Relaxed crystal structures

Cu2AuAsTe4 (I-42m), relaxed in r2SCAN+rVV10:
{"group": "I-42m", "cell": {"a": 6.079, "c": 11.803}, "sites": [["Au", "2a", 0, 0, 0], ["Cu", "4d", 0, 0.5, 0.25], ["As", "2b", 0, 0, 0.5], ["Te", "8i", 0.2479, 0.2479, 0.3635]]}

AgCu2PTe4 (I-42m), relaxed in r2SCAN+rVV10:
{"group": "I-42m", "cell": {"a": 6.112, "c": 11.387}, "sites": [["Ag", "2a", 0, 0, 0], ["Cu", "4d", 0, 0.5, 0.25], ["P", "2b", 0, 0, 0.5], ["Te", "8i", 0.2332, 0.2332, 0.3657]]}

AgCu2AsSe4 (I-42m), relaxed in r2SCAN+rVV10:
{"group": "I-42m", "cell": {"a": 5.779, "c": 10.732}, "sites": [["Ag", "2a", 0, 0, 0], ["Cu", "4d", 0, 0.5, 0.25], ["As", "2b", 0, 0, 0.5], ["Se", "8i", 0.2336, 0.2336, 0.3639]]}

AgCu2PSe4 (I-42m), relaxed in r2SCAN+rVV10:
{"group": "I-42m", "cell": {"a": 5.764, "c": 10.315}, "sites": [["Ag", "2a", 0, 0, 0], ["Cu", "4d", 0, 0.5, 0.25], ["P", "2b", 0, 0, 0.5], ["Se", "8i", 0.2221, 0.2221, 0.369]]}
